Relaxed point defects in HgInAsSe (R3m)

Each is one defect in a periodic cell, named by the atoms that it adds and removes. Nearby atoms may have rearranged, and its site needn't be the most stable one. Unless it was free, the lattice is the bulk crystal's, which may come from another functional.

Se in place of one Hg atom (As12Hg11In12Se13, charge +2), relaxed in r2SCAN+rVV10:
48
Lattice="-8.6221 2.489 -7.0916 -2.1555 -8.7115 -7.0916 -10.7777 1.2445 7.0916" pbc="T T T"
As -10.771 -6.21 -11.826
In -10.784 -3.669 -10.882
Se -10.793 -3.798 -8.25
Se -6.517 -3.759 -8.159
Se -15.028 -3.733 -8.159
Se -4.337 -7.541 -8.004
Se -8.704 0.002 -8.023
Hg -8.704 -5.019 -7.053
Hg -11.025 -1.408 -7.055
Hg -15.15 -1.27 -7.072
Hg -17.051 -5.054 -6.991
Hg -12.935 -5.045 -7.035
As -12.908 -4.989 -4.464
As -8.638 -4.987 -4.49
As -4.341 -4.961 -4.525
As -10.769 -1.291 -4.523
As -6.47 -1.275 -4.531
As -15.069 -1.237 -4.51
As -12.972 2.518 -4.525
As -17.173 -4.982 -4.432
As -19.36 -1.203 -4.437
In -10.825 1.218 -3.836
In -6.416 1.212 -3.807
In -6.475 -6.207 -3.685
In -17.203 -2.477 -3.682
In -12.933 -2.491 -3.678
In -8.61 -2.504 -3.684
In -4.29 -2.472 -3.726
In -15.089 1.238 -3.674
In -15.025 -6.261 -3.622
In -10.762 -6.221 -3.608
Se -10.73 1.275 -1.192
Se -6.55 1.279 -1.173
Se -12.913 -2.471 -1.059
Se -4.357 -2.502 -1.109
Se -8.605 -2.443 -1.067
Se -15.062 1.244 -1.056
Se -10.616 -6.149 -0.935
Se -12.91 -7.442 -0.214
Hg -15.101 -3.601 0.013
Hg -17.162 -0.061 0.005
Hg -4.616 -0.111 0.036
Hg -12.86 0.039 -0.017
Hg -10.758 -3.569 0.096
Hg -8.688 0.028 0.051
As -12.91 0.004 2.563
As -8.615 0.018 2.621
In -10.77 -1.193 3.457

Se in place of one In atom (As12Hg12In11Se13, charge +1), relaxed in r2SCAN+rVV10:
48
Lattice="-8.6221 2.489 -7.0916 -2.1555 -8.7115 -7.0916 -10.7777 1.2445 7.0916" pbc="T T T"
Hg -10.714 -6.191 -14.002
As -10.727 -6.201 -11.456
In -10.788 -3.664 -10.786
Se -10.766 -3.632 -8.162
Se -4.225 -7.506 -8.123
Se -15.137 -3.741 -8.145
Se -6.444 -3.725 -8.147
Se -8.613 0.087 -8.127
Hg -12.908 -4.973 -7.317
Hg -8.646 -4.997 -7.301
Hg -4.33 -5.024 -7.085
Hg -15.127 -1.263 -7.053
Hg -6.518 -1.241 -7.086
Hg -10.784 -1.146 -7.063
Hg -17.299 -4.993 -6.977
As -12.824 -5.035 -4.686
As -8.689 -5.025 -4.687
As -4.378 -4.984 -4.513
As -15.102 -1.257 -4.483
As -6.502 -1.307 -4.515
As -10.776 -1.221 -4.501
As -12.903 2.467 -4.497
As -17.139 -5.018 -4.43
As -19.379 -1.142 -4.428
Se -10.74 -6.208 -3.79
In -6.52 -6.26 -3.67
In -17.268 -2.508 -3.68
In -12.898 -2.506 -3.682
In -8.675 -2.53 -3.672
In -4.325 -2.501 -3.677
In -6.402 1.192 -3.694
In -15.083 1.276 -3.684
In -14.967 -6.273 -3.64
In -10.743 1.253 -3.64
Se -12.925 -2.538 -1.062
Se -8.657 -2.536 -1.055
Se -4.339 -2.503 -1.06
Se -6.375 1.194 -1.071
Se -15.129 1.27 -1.065
Se -10.849 1.202 -1.029
Se -10.759 -6.221 -0.867
Hg -8.611 0.01 -0.223
Hg -13.071 -0.079 -0.004
Hg -4.229 -0.049 0.033
Hg -10.823 -3.792 0.117
As -8.615 0.112 2.406
As -12.958 -0.014 2.564
In -10.764 -1.121 3.447

As in place of one Hg atom (As13Hg11In12Se12, charge +3), loosely relaxed in r2SCAN+rVV10:
48
Lattice="-8.6221 2.489 -7.0916 -2.1555 -8.7115 -7.0916 -10.7777 1.2445 7.0916" pbc="T T T"
As -10.751 -6.207 -11.86
In -10.778 -3.671 -10.889
Se -10.778 -3.814 -8.259
Se -15.101 -3.762 -8.149
Se -6.555 -3.789 -8.136
Se -4.096 -7.586 -7.986
Se -8.614 0.238 -7.985
Hg -12.941 -5.028 -7.086
Hg -11.074 -1.434 -7.08
Hg -15.187 -1.298 -7.077
Hg -8.743 -5.047 -6.969
Hg -17.032 -5.163 -6.925
As -10.75 -1.285 -4.558
As -12.951 2.533 -4.558
As -12.91 -4.962 -4.512
As -4.339 -4.962 -4.512
As -6.467 -1.279 -4.512
As -15.054 -1.223 -4.521
As -17.176 -4.963 -4.384
As -8.653 -4.998 -4.416
As -19.351 -1.19 -4.386
In -10.824 1.213 -3.867
In -6.413 1.209 -3.798
In -15 -6.25 -3.664
In -6.472 -6.215 -3.676
In -17.176 -2.451 -3.664
In -12.917 -2.476 -3.712
In -8.619 -2.501 -3.677
In -4.281 -2.474 -3.73
In -15.067 1.254 -3.711
In -10.817 -6.245 -3.645
Se -10.7 1.289 -1.229
Se -6.546 1.288 -1.17
Se -8.66 -2.492 -1.059
Se -4.371 -2.517 -1.12
Se -12.935 -2.443 -1.091
Se -15.05 1.222 -1.089
Se -10.918 -6.307 -0.868
As -12.898 -7.451 -0.166
Hg -15.09 -3.52 0.039
Hg -17.057 -0.117 0.038
Hg -4.638 -0.146 0.011
Hg -8.674 0.01 0.005
Hg -12.808 0.074 -0.041
Hg -10.846 -3.468 0.167
As -12.913 0.015 2.544
As -8.597 0.012 2.579
In -10.759 -1.15 3.425

As in place of one Hg atom (As13Hg11In12Se12, charge +2, atomic moments summing to 0.7 μB), relaxed in r2SCAN+rVV10:
48
Lattice="-8.6221 2.489 -7.0916 -2.1555 -8.7115 -7.0916 -10.7777 1.2445 7.0916" pbc="T T T"
As -10.776 -6.221 -11.804
In -10.777 -3.705 -10.861
Se -15.073 -3.751 -8.153
Se -10.776 -3.782 -8.229
Se -6.513 -3.76 -8.149
Se -4.237 -7.558 -8.028
Se -8.663 0.111 -8.029
Hg -12.935 -5.018 -7.063
Hg -10.985 -1.368 -7.071
Hg -15.166 -1.285 -7.078
Hg -17.113 -5.08 -6.985
Hg -8.697 -5.019 -7.022
As -12.914 -4.975 -4.488
As -8.634 -4.988 -4.462
As -4.325 -4.971 -4.518
As -10.758 -1.279 -4.531
As -6.468 -1.264 -4.518
As -15.066 -1.233 -4.518
As -12.957 2.518 -4.534
As -17.192 -4.976 -4.427
As -19.367 -1.21 -4.425
In -10.818 1.222 -3.815
In -6.44 1.228 -3.775
In -15.027 -6.249 -3.652
In -6.463 -6.212 -3.682
In -17.197 -2.47 -3.675
In -12.924 -2.481 -3.697
In -8.609 -2.498 -3.678
In -4.292 -2.479 -3.728
In -15.084 1.247 -3.696
In -10.782 -6.227 -3.639
Se -10.728 1.276 -1.174
Se -12.932 -2.463 -1.074
Se -8.636 -2.471 -1.059
Se -4.357 -2.512 -1.11
Se -15.067 1.235 -1.074
Se -6.518 1.275 -1.142
Se -10.747 -6.209 -0.941
As -12.896 -7.445 -0.187
Hg -15.098 -3.633 0.018
Hg -17.163 -0.057 0.017
Hg -4.535 -0.107 0.017
Hg -12.862 0.044 -0.021
Hg -8.665 0.017 0.026
Hg -10.814 -3.577 0.109
As -12.917 0.007 2.56
As -8.615 0.013 2.601
In -10.771 -1.187 3.438

Hg in place of one Se atom (As12Hg13In12Se11, charge -2), loosely relaxed in r2SCAN+rVV10:
48
Lattice="-8.6221 2.489 -7.0916 -2.1555 -8.7115 -7.0916 -10.7777 1.2445 7.0916" pbc="T T T"
As -10.735 -6.202 -11.164
In -10.739 -3.637 -10.574
Se -15.506 -3.821 -8.253
Se -6.378 -3.678 -8.204
Se -3.94 -7.594 -8.012
Se -10.893 -3.594 -7.977
Se -8.553 0.367 -8.019
Hg -8.635 -4.977 -7.493
Hg -13.313 -4.855 -7.224
Hg -4.335 -5.096 -7.101
Hg -6.578 -1.198 -7.095
Hg -10.671 -1.002 -7.11
Hg -17.856 -5.324 -6.91
Hg -20.703 -4.516 -6.463
As -8.464 -4.884 -4.887
As -12.943 -4.958 -4.674
As -15.069 -1.234 -4.607
As -4.275 -4.988 -4.495
As -10.75 -1.211 -4.521
As -6.45 -1.204 -4.49
As -12.885 2.491 -4.52
As -17.148 -5.029 -4.383
As -19.394 -1.151 -4.407
In -10.626 -6.12 -4.208
In -6.494 -6.194 -3.752
In -12.915 -2.498 -3.761
In -8.601 -2.524 -3.75
In -15.083 1.263 -3.761
In -17.222 -2.477 -3.737
In -4.294 -2.484 -3.692
In -10.807 1.222 -3.569
In -14.97 -6.215 -3.538
In -6.36 1.23 -3.464
Hg -10.681 -6.2 -1.593
Se -8.908 -2.79 -1.16
Se -4.38 -2.524 -1.063
Se -13.04 -2.407 -1.132
Se -15.065 1.11 -1.131
Se -10.745 1.263 -0.965
Se -6.397 1.082 -0.868
Hg -6.66 -3.836 -0.084
Hg -8.701 -0.382 -0.111
Hg -4.033 -0.021 -0.018
Hg -11.382 -4.114 0.149
Hg -12.92 0.004 0.071
As -8.605 -0.007 2.434
As -12.891 0.016 2.653
In -10.704 -1.166 3.544

Hg in place of one Se atom (As12Hg13In12Se11, charge -4), relaxed in r2SCAN+rVV10:
48
Lattice="-8.6221 2.489 -7.0916 -2.1555 -8.7115 -7.0916 -10.7777 1.2445 7.0916" pbc="T T T"
As -10.79 -6.248 -11.34
In -10.629 -3.704 -10.673
Hg -18.757 -5.24 -8.438
Se -15.206 -3.85 -8.288
Se -10.836 -3.735 -8.06
Se -6.387 -3.723 -8.096
Se -4.156 -7.589 -8.02
Se -8.632 0.131 -8.043
Hg -8.636 -5.018 -7.213
Hg -13.174 -4.992 -7.109
Hg -10.73 -1.198 -7.104
Hg -20.989 -4.608 -6.794
Hg -17.875 -3.086 -6.74
As -17.187 -5.02 -4.593
As -12.925 -5.045 -4.557
As -8.53 -4.952 -4.643
As -15.128 -1.297 -4.564
As -19.37 -1.239 -4.644
As -4.199 -4.995 -4.504
As -10.788 -1.255 -4.508
As -6.409 -1.182 -4.503
As -12.922 2.451 -4.512
In -6.389 -6.213 -3.773
In -8.561 -2.468 -3.766
In -12.966 -2.535 -3.728
In -4.28 -2.495 -3.675
In -15.118 1.199 -3.741
In -15.12 -6.195 -3.555
In -10.656 -6.151 -3.637
In -17.304 -2.55 -3.62
In -10.804 1.205 -3.567
In -6.364 1.312 -3.584
Hg -11.484 -4.834 -1.273
Se -8.772 -2.604 -1.191
Se -12.873 -2.494 -1.085
Se -15.041 1.235 -1.094
Se -4.381 -2.556 -1.037
Se -6.475 1.143 -0.969
Se -10.844 1.17 -0.963
Hg -6.639 -3.856 -0.086
Hg -15.005 -3.803 -0.009
Hg -8.722 -0.275 -0.013
Hg -4.223 -0.025 -0.016
Hg -17.239 0.055 -0.009
Hg -13.06 -0.105 0.125
As -8.651 0.013 2.529
As -12.874 -0.003 2.705
In -10.731 -1.364 3.519

Hg in place of one Se atom (As12Hg13In12Se11, charge -1, atomic moments summing to 0.6 μB), relaxed in r2SCAN+rVV10:
48
Lattice="-8.6221 2.489 -7.0916 -2.1555 -8.7115 -7.0916 -10.7777 1.2445 7.0916" pbc="T T T"
As -10.75 -6.186 -11.367
In -10.701 -3.664 -10.629
Se -15.186 -3.796 -8.188
Se -6.484 -3.622 -8.209
Se -4.312 -7.429 -8.078
Se -8.553 0.426 -8.057
Se -10.795 -3.546 -8.03
Hg -8.64 -5.007 -7.342
Hg -13.004 -4.871 -7.089
Hg -4.415 -4.889 -7.067
Hg -6.604 -1.134 -7.078
Hg -10.658 -0.965 -7.076
Hg -17.196 -5.324 -6.913
As -8.501 -4.939 -4.745
As -15.069 -1.222 -4.583
As -12.879 -4.972 -4.513
As -4.256 -4.978 -4.487
As -19.411 -1.159 -4.523
As -10.752 -1.207 -4.503
As -6.469 -1.243 -4.491
As -12.897 2.493 -4.493
As -17.184 -4.973 -4.376
In -10.627 -6.244 -4.054
In -6.443 -6.202 -3.721
In -12.925 -2.467 -3.732
In -8.624 -2.531 -3.705
In -4.297 -2.481 -3.692
In -17.251 -2.411 -3.746
In -15.078 1.265 -3.721
In -15.002 -6.219 -3.611
In -10.775 1.246 -3.603
In -6.419 1.227 -3.611
Hg -10.462 -6.594 -1.392
Se -8.918 -2.848 -1.12
Se -4.359 -2.516 -1.062
Se -13.012 -2.426 -1.113
Se -15.041 1.055 -1.096
Se -6.519 1.121 -0.996
Se -10.729 1.288 -0.992
Hg -8.735 -0.384 -0.153
Hg -6.622 -3.774 -0.063
Hg -11.417 -4.29 0.031
Hg -4.299 -0.042 0.021
Hg -12.822 -0.033 0.084
Hg -12.77 -6.821 0.307
As -8.606 -0.07 2.412
As -12.892 0.009 2.652
In -10.713 -1.205 3.514

Hg in place of one Se atom (As12Hg13In12Se11, charge -3, atomic moments summing to 0.6 μB), relaxed in r2SCAN+rVV10:
48
Lattice="-8.6221 2.489 -7.0916 -2.1555 -8.7115 -7.0916 -10.7777 1.2445 7.0916" pbc="T T T"
As -10.691 -6.205 -11.467
In -10.599 -3.665 -10.732
Hg -18.745 -5.291 -8.435
Se -15.258 -3.857 -8.226
Se -10.817 -3.782 -8.11
Se -6.439 -3.743 -8.08
Se -4.235 -7.516 -8.016
Se -8.636 0.039 -8.032
Hg -13.153 -4.977 -7.127
Hg -8.645 -5.034 -7.114
Hg -10.789 -1.289 -7.088
Hg -21.228 -4.784 -6.986
Hg -18.019 -3.116 -6.723
As -19.331 -1.205 -4.671
As -17.139 -5 -4.62
As -12.914 -5 -4.568
As -15.122 -1.299 -4.561
As -8.557 -4.974 -4.541
As -4.209 -4.981 -4.472
As -10.756 -1.255 -4.5
As -6.398 -1.201 -4.469
As -12.897 2.466 -4.5
In -10.723 -6.205 -3.663
In -6.385 -6.217 -3.706
In -12.952 -2.492 -3.703
In -8.553 -2.472 -3.7
In -4.239 -2.476 -3.664
In -15.07 1.179 -3.714
In -10.724 1.24 -3.67
In -15.086 -6.167 -3.56
In -17.3 -2.546 -3.613
In -6.3 1.312 -3.627
Hg -11.57 -4.833 -1.29
Se -8.801 -2.629 -1.129
Se -12.889 -2.448 -1.062
Se -15.022 1.193 -1.071
Se -4.369 -2.55 -1.027
Se -10.772 1.221 -1.049
Se -6.498 1.167 -1.007
Hg -6.636 -3.851 -0.08
Hg -15.021 -3.716 0.03
Hg -8.722 -0.243 -0.029
Hg -17.214 0.014 0.034
Hg -4.304 -0.034 0.004
Hg -12.955 -0.035 0.125
As -8.608 -0.012 2.528
As -12.837 0.026 2.704
In -10.706 -1.345 3.516

Hg in place of one As atom (As11Hg13In12Se12, charge +1), relaxed in r2SCAN+rVV10:
48
Lattice="-8.6221 2.489 -7.0916 -2.1555 -8.7115 -7.0916 -10.7777 1.2445 7.0916" pbc="T T T"
Hg -10.791 -6.249 -11.683
In -11.041 -3.683 -10.855
Se -6.521 -3.767 -8.169
Se -10.777 -3.686 -8.201
Se -15.077 -3.727 -8.12
Se -8.568 -0.067 -8.058
Se -4.331 -7.39 -8.046
Hg -8.709 -5.03 -7.11
Hg -17.159 -5.032 -6.979
Hg -12.877 -4.85 -7.001
Hg -15.142 -1.268 -7.035
Hg -10.826 -1.259 -7.015
As -8.693 -5.013 -4.532
As -4.453 -4.82 -4.504
As -6.394 -1.459 -4.507
As -15.096 -1.247 -4.466
As -12.934 2.554 -4.461
As -17.32 -5.02 -4.433
As -12.948 -4.933 -4.435
As -19.489 -1.314 -4.432
As -10.719 -1.25 -4.447
In -6.517 0.987 -3.797
In -10.816 -6.246 -3.66
In -17.279 -2.509 -3.688
In -15.12 -6.163 -3.615
In -6.519 -6.147 -3.643
In -8.586 -2.563 -3.641
In -12.93 -2.455 -3.627
In -4.198 -2.432 -3.582
In -15.068 1.231 -3.63
In -11.012 1.134 -3.474
Se -6.43 1.229 -1.133
Se -10.657 -6.152 -1.008
Se -8.618 -2.477 -1.025
Se -4.308 -2.485 -0.979
Se -12.91 -2.411 -1.012
Se -15.016 1.232 -1.014
Se -10.66 1.318 -0.944
Hg -15.105 -3.587 0.032
Hg -17.131 -0.086 0.03
Hg -10.788 -3.63 0.115
Hg -12.861 0.049 0.123
Hg -8.478 -0.003 0.084
Hg -4.357 -0.022 0.06
As -8.6 -0.038 2.65
As -12.841 0.051 2.691
In -10.743 -1.321 3.464
Hg -10.718 1.268 6.464

Hg in place of one As atom (As11Hg13In12Se12, charge +3), relaxed in r2SCAN+rVV10:
48
Lattice="-8.6221 2.489 -7.0916 -2.1555 -8.7115 -7.0916 -10.7777 1.2445 7.0916" pbc="T T T"
Hg -10.776 -6.216 -11.838
In -10.747 -3.292 -10.604
Se -4.427 -7.406 -8.134
Se -10.792 -3.85 -8.118
Se -15.108 -3.725 -8.141
Se -6.421 -3.707 -8.089
Se -8.631 -0.124 -8.133
Hg -17.24 -5.045 -7.137
Hg -15.129 -1.268 -7.058
Hg -10.909 -1.323 -7.143
Hg -13.06 -5.005 -7.015
Hg -8.555 -4.931 -7.035
As -17.231 -4.887 -4.561
As -19.303 -1.288 -4.562
As -10.726 -1.298 -4.58
As -12.957 2.556 -4.581
As -12.928 -4.964 -4.471
As -8.612 -4.976 -4.485
As -4.333 -4.965 -4.534
As -6.464 -1.279 -4.535
As -15.062 -1.232 -4.507
In -15.104 -6.191 -3.697
In -10.769 -6.22 -3.708
In -12.92 -2.475 -3.698
In -4.285 -2.479 -3.712
In -15.07 1.244 -3.692
In -6.464 -6.195 -3.647
In -17.172 -2.458 -3.583
In -8.595 -2.507 -3.645
In -11.099 1.059 -3.618
In -6.067 1.037 -3.51
Se -4.355 -2.509 -1.092
Se -12.902 -2.406 -1.08
Se -15.004 1.23 -1.076
Se -10.727 1.276 -1.089
Se -10.76 -6.21 -1.049
Se -8.623 -2.508 -1.049
Se -6.583 1.3 -1.028
Hg -4.452 -0.061 -0.055
Hg -14.989 -3.667 -0.004
Hg -10.835 -3.69 -0.045
Hg -17.145 0.057 -0.006
Hg -8.712 -0.092 0.076
Hg -12.872 0.036 0.09
As -12.896 0.015 2.638
As -8.606 -0.007 2.62
In -10.751 -1.284 3.397
Hg -10.85 1.209 6.315

Hg in place of one As atom (As11Hg13In12Se12, charge -1), loosely relaxed in r2SCAN+rVV10:
48
Lattice="-8.6221 2.489 -7.0916 -2.1555 -8.7115 -7.0916 -10.7777 1.2445 7.0916" pbc="T T T"
Hg -10.819 -6.241 -11.682
In -11.091 -3.697 -10.879
Se -6.46 -3.721 -8.253
Se -4.218 -7.524 -8.198
Se -15.072 -3.724 -8.206
Se -10.768 -3.596 -8.218
Se -8.617 0.127 -8.183
Hg -8.641 -4.984 -7.26
Hg -4.376 -5.074 -7.166
Hg -6.57 -1.237 -7.163
Hg -17.213 -4.977 -7.062
Hg -12.872 -4.833 -7.093
Hg -10.708 -1.164 -6.997
As -8.675 -5.016 -4.685
As -4.496 -4.847 -4.596
As -6.444 -1.469 -4.594
As -17.399 -5.051 -4.512
As -12.99 -4.909 -4.519
As -19.533 -1.317 -4.509
As -15.125 -1.269 -4.52
As -10.759 -1.115 -4.416
As -12.783 2.428 -4.404
In -10.829 -6.248 -3.888
In -8.669 -2.569 -3.752
In -17.326 -2.533 -3.771
In -6.61 0.949 -3.763
In -15.169 -6.161 -3.713
In -6.551 -6.235 -3.749
In -12.915 -2.433 -3.693
In -15.009 1.226 -3.687
In -4.269 -2.466 -3.6
In -10.643 1.29 -3.2
Se -10.462 -6.029 -1.316
Se -12.951 -2.508 -1.071
Se -8.603 -2.463 -1.118
Se -15.1 1.239 -1.066
Se -6.333 1.183 -1.112
Se -4.304 -2.492 -1
Se -10.818 1.217 -0.65
Hg -12.495 -7.189 -0.083
Hg -6.509 -3.75 -0.001
Hg -10.756 -3.686 0.034
Hg -8.463 -0.01 0.019
Hg -13.153 -0.138 0.135
Hg -4.202 0.001 0.11
As -8.571 -0.081 2.591
As -12.907 0.012 2.669
In -10.752 -1.326 3.395

Hg in place of one As atom (As11Hg13In12Se12, charge -3), loosely relaxed in r2SCAN+rVV10:
48
Lattice="-8.6221 2.489 -7.0916 -2.1555 -8.7115 -7.0916 -10.7777 1.2445 7.0916" pbc="T T T"
In -10.613 -4.333 -10.766
Se -4.192 -7.538 -8.162
Se -6.369 -3.675 -8.164
Se -8.624 0.152 -8.151
Se -14.97 -3.699 -8.123
Se -10.69 -3.587 -8.116
Hg -12.764 -4.872 -7.062
Hg -8.591 -4.942 -7.137
Hg -17.072 -5.006 -6.986
Hg -20.788 -4.495 -7.044
Hg -14.998 -1.194 -7.039
Hg -4.436 -5.134 -6.932
Hg -6.66 -1.265 -6.936
Hg -10.701 -1.086 -6.939
Hg -9.336 2.053 -5.092
As -8.502 -4.909 -4.559
As -13.017 -5.147 -4.498
As -15.042 -1.221 -4.461
As -4.097 -5.17 -4.382
As -17.325 -4.982 -4.443
As -10.908 -1.429 -4.379
As -19.444 -1.307 -4.432
As -6.524 -0.965 -4.383
As -13.139 2.465 -4.379
In -10.692 -6.176 -3.834
In -4.561 -2.634 -3.752
In -6.379 -6.22 -3.681
In -17.2 -2.464 -3.736
In -8.576 -2.416 -3.68
In -6.892 1.681 -3.652
In -15.244 -6.329 -3.648
In -13.024 -2.7 -3.62
In -15.301 1.268 -3.624
In -11.127 1.031 -3.471
Se -10.229 -5.894 -1.288
Se -4.256 -2.459 -1.071
Se -12.969 -2.556 -1.002
Se -8.526 -2.391 -1.03
Se -15.159 1.242 -1.006
Se -6.295 1.259 -1.009
Se -10.795 1.238 -0.903
Hg -8.453 0.107 0.033
Hg -10.702 -3.543 0.122
Hg -13.028 -0.06 0.057
Hg -4.131 -0.02 0.152
As -13.111 -0.105 2.625
As -8.802 0.007 2.6
In -10.944 -1.32 3.456

Hg in place of one As atom (As11Hg13In12Se12, charge +2, atomic moments summing to 0.5 μB), relaxed in r2SCAN+rVV10:
48
Lattice="-8.6221 2.489 -7.0916 -2.1555 -8.7115 -7.0916 -10.7777 1.2445 7.0916" pbc="T T T"
Hg -10.766 -6.219 -11.73
In -10.853 -3.542 -10.764
Se -10.775 -3.782 -8.174
Se -4.391 -7.396 -8.113
Se -15.093 -3.728 -8.148
Se -6.463 -3.731 -8.146
Se -8.604 -0.101 -8.114
Hg -17.213 -5.03 -7.074
Hg -8.61 -4.97 -7.068
Hg -15.142 -1.269 -7.069
Hg -10.88 -1.301 -7.119
Hg -12.97 -4.942 -7.04
As -10.717 -1.287 -4.55
As -12.938 -4.958 -4.48
As -8.639 -4.989 -4.509
As -17.261 -4.936 -4.514
As -4.367 -4.903 -4.53
As -19.37 -1.29 -4.513
As -6.426 -1.339 -4.532
As -15.058 -1.229 -4.51
As -12.94 2.559 -4.549
In -15.113 -6.189 -3.679
In -10.788 -6.231 -3.704
In -6.472 -6.168 -3.663
In -17.199 -2.468 -3.655
In -12.917 -2.476 -3.685
In -8.576 -2.523 -3.664
In -4.249 -2.458 -3.674
In -6.334 1.076 -3.683
In -15.067 1.247 -3.681
In -11.061 1.079 -3.586
Se -8.624 -2.491 -1.057
Se -4.337 -2.498 -1.061
Se -12.902 -2.421 -1.069
Se -15.016 1.239 -1.066
Se -10.705 1.287 -1.054
Se -6.51 1.276 -1.092
Se -10.727 -6.191 -1.044
Hg -10.811 -3.675 0.02
Hg -15.047 -3.629 0.006
Hg -17.139 -0.014 0.004
Hg -4.416 -0.047 -0.027
Hg -12.879 0.033 0.072
Hg -8.605 -0.043 0.051
As -12.875 0.028 2.631
As -8.605 -0.019 2.611
In -10.755 -1.291 3.411
Hg -10.81 1.228 6.379

Hg in place of one As atom (As11Hg13In12Se12, charge -2, atomic moments summing to 0.6 μB), relaxed in r2SCAN+rVV10:
48
Lattice="-8.6221 2.489 -7.0916 -2.1555 -8.7115 -7.0916 -10.7777 1.2445 7.0916" pbc="T T T"
In -10.613 -4.304 -10.698
Se -4.347 -7.379 -8.234
Se -8.57 -0.067 -8.231
Se -15.031 -3.692 -8.105
Se -6.4 -3.694 -8.136
Se -10.684 -3.596 -8.079
Hg -8.613 -4.965 -7.061
Hg -17.169 -4.972 -7.006
Hg -12.804 -4.83 -7.046
Hg -15.012 -1.192 -7.029
Hg -4.375 -4.97 -6.877
Hg -6.497 -1.294 -6.884
Hg -10.731 -1.095 -6.924
Hg -9.23 2.134 -5.129
As -12.97 -5.075 -4.484
As -17.344 -4.967 -4.461
As -8.498 -4.91 -4.486
As -19.438 -1.342 -4.456
As -15.039 -1.217 -4.453
As -10.838 -1.36 -4.362
As -13.051 2.492 -4.358
As -4.069 -5.134 -4.343
As -6.481 -0.96 -4.347
In -15.213 -6.274 -3.752
In -10.687 -6.172 -3.787
In -6.349 -6.187 -3.656
In -4.5 -2.599 -3.714
In -17.196 -2.465 -3.711
In -8.533 -2.41 -3.658
In -12.987 -2.622 -3.613
In -15.221 1.262 -3.614
In -6.872 1.668 -3.61
In -11.045 1.081 -3.433
Se -10.569 -6.1 -1.17
Se -12.937 -2.507 -1
Se -8.563 -2.451 -1.015
Se -4.249 -2.444 -1.039
Se -15.106 1.251 -1.001
Se -6.303 1.264 -0.988
Se -10.73 1.276 -0.877
Hg -12.771 -7.364 -0.562
Hg -8.433 0.049 0.047
Hg -10.737 -3.667 0.09
Hg -12.958 -0.013 0.066
Hg -4.161 -0.02 0.17
As -13.054 -0.075 2.633
As -8.718 0.012 2.61
In -10.878 -1.332 3.342

Hg in place of one In atom (As12Hg13In11Se12, charge -1), loosely relaxed in r2SCAN+rVV10:
48
Lattice="-8.6221 2.489 -7.0916 -2.1555 -8.7115 -7.0916 -10.7777 1.2445 7.0916" pbc="T T T"
As -10.791 -6.234 -11.588
In -10.755 -3.751 -10.757
Se -15.119 -3.737 -8.184
Se -6.432 -3.715 -8.17
Se -4.304 -7.483 -8.145
Se -10.785 -3.756 -8.141
Se -8.632 0.007 -8.148
Hg -21.498 -4.952 -7.071
Hg -8.598 -4.972 -7.066
Hg -4.305 -4.992 -7.088
Hg -17.325 -4.949 -7.059
Hg -15.137 -1.268 -7.083
Hg -10.805 -1.267 -7.078
Hg -13.016 -4.971 -7.048
As -17.243 -4.973 -4.489
As -12.941 -4.977 -4.499
As -8.596 -4.97 -4.517
As -4.269 -4.974 -4.511
As -19.389 -1.257 -4.49
As -10.758 -1.255 -4.505
As -15.057 -1.232 -4.512
As -6.433 -1.218 -4.515
As -12.928 2.499 -4.506
Hg -10.768 -6.221 -3.827
In -15.077 -6.205 -3.683
In -6.447 -6.193 -3.72
In -17.209 -2.476 -3.7
In -12.918 -2.508 -3.698
In -8.575 -2.497 -3.726
In -4.285 -2.482 -3.696
In -10.79 1.232 -3.679
In -15.095 1.257 -3.699
In -6.466 1.263 -3.671
Se -10.778 -6.23 -1.092
Se -12.908 -2.485 -1.065
Se -8.644 -2.528 -1.097
Se -4.32 -2.494 -1.07
Se -10.766 1.248 -1.06
Se -6.492 1.241 -1.055
Se -15.069 1.267 -1.067
Hg -10.808 -3.827 0.031
Hg -8.659 -0.092 0.038
Hg -17.248 0.018 -0.001
Hg -12.942 -0.004 0.021
Hg -4.345 -0.006 0.011
As -12.908 0.008 2.595
As -8.619 -0.015 2.587
In -10.748 -1.253 3.404

In in place of one Se atom (As12Hg12In13Se11, charge +1), loosely relaxed in r2SCAN+rVV10:
48
Lattice="-8.6221 2.489 -7.0916 -2.1555 -8.7115 -7.0916 -10.7777 1.2445 7.0916" pbc="T T T"
As -10.724 -6.173 -11.476
In -10.667 -3.586 -10.875
Se -4.359 -7.361 -8.169
Se -6.538 -3.752 -8.233
Se -15.058 -3.633 -8.168
Se -10.727 -3.642 -8.223
Se -8.652 -0.025 -8.227
Hg -12.864 -4.922 -7.154
Hg -8.693 -4.97 -7.037
Hg -6.586 -1.393 -7.016
Hg -10.905 -1.264 -6.988
Hg -16.817 -5.12 -6.915
As -12.964 -4.856 -4.563
As -4.305 -4.964 -4.543
As -8.602 -4.892 -4.459
As -15.126 -1.198 -4.526
As -6.429 -1.246 -4.468
As -12.894 2.507 -4.485
As -17.207 -4.948 -4.41
As -10.758 -1.217 -4.443
In -17.357 -2.371 -3.789
In -15.013 -6.232 -3.7
In -6.457 -6.202 -3.712
In -4.246 -2.492 -3.697
In -6.413 1.224 -3.67
In -15.062 1.273 -3.694
In -12.982 -2.386 -3.641
In -8.582 -2.413 -3.557
In -10.751 1.267 -3.633
In -10.819 -5.912 -3.547
In -17.195 3.116 -1.245
Se -12.808 -2.549 -1.05
Se -4.329 -2.466 -1.069
Se -8.815 -2.494 -0.959
Se -15.023 1.094 -1.036
Se -10.729 1.289 -1.008
Se -6.463 1.266 -1.031
Hg -10.967 -4.739 -0.83
Hg -6.595 -3.572 -0.005
Hg -15.071 -3.529 -0.027
Hg -12.821 -0.134 0.036
Hg -4.351 -0.013 0.041
Hg -8.608 -0.022 0.062
Hg -0.429 -0.003 0.223
As -10.775 -3.778 2.073
As -12.868 -0.004 2.6
As -8.6 0.18 2.73
In -10.714 -1.376 3.235
